Relaxed structures from a DFT study of gaseous SnH(NH2)3; name: triamidohydridotin

They can include metastable forms and fragments. An ion may have rearranged or come apart. Learned potentials proposed many of the starting structures.

The neutral form of SnH(NH2)3 (7 H, 3 N and 1 Sn atoms, singlet), relaxed in ωB97X-D3(BJ):
11
pbc="F F F"
Sn -0.205 -0.07 -0.477
H -0.774 -0.422 -2.045
N -0.71 -1.628 0.703
H -0.364 -1.573 1.651
H -0.51 -2.549 0.337
N -0.96 1.479 0.555
H -0.788 2.389 0.151
H -1.94 1.402 0.789
N 1.732 0.468 -0.654
H 2.21 0.633 0.222
H 2.31 -0.127 -1.232

The cation of SnH(NH2)3 (7 H, 3 N and 1 Sn atoms, charge +1, doublet), relaxed in ωB97X-D3(BJ):
11
pbc="F F F"
Sn 0.008 -0.387 -0.606
H -0.699 -0.644 -2.104
N -0.459 -1.538 0.913
H 0.219 -1.685 1.647
H -0.994 -2.377 0.745
N -1.252 1.333 0.105
H -2.187 1.264 0.514
H -0.875 2.278 0.215
N 1.697 0.605 -0.44
H 2.209 0.813 -1.286
H 2.335 0.339 0.297

The anion of SnH(NH2)3 (7 H, 3 N and 1 Sn atoms, charge -1, doublet), relaxed in ωB97X-D3(BJ):
11
pbc="F F F"
Sn -0.729 0.141 -0.538
H -1.043 -0.679 -2.183
N -0.516 -1.699 0.443
H 0.133 -1.596 1.217
H -0.154 -2.421 -0.169
N -0.441 1.146 1.386
H -0.476 2.149 1.208
H -1.271 0.955 1.946
N 1.148 0.852 -1.144
H 1.763 0.907 -0.339
H 1.586 0.246 -1.828
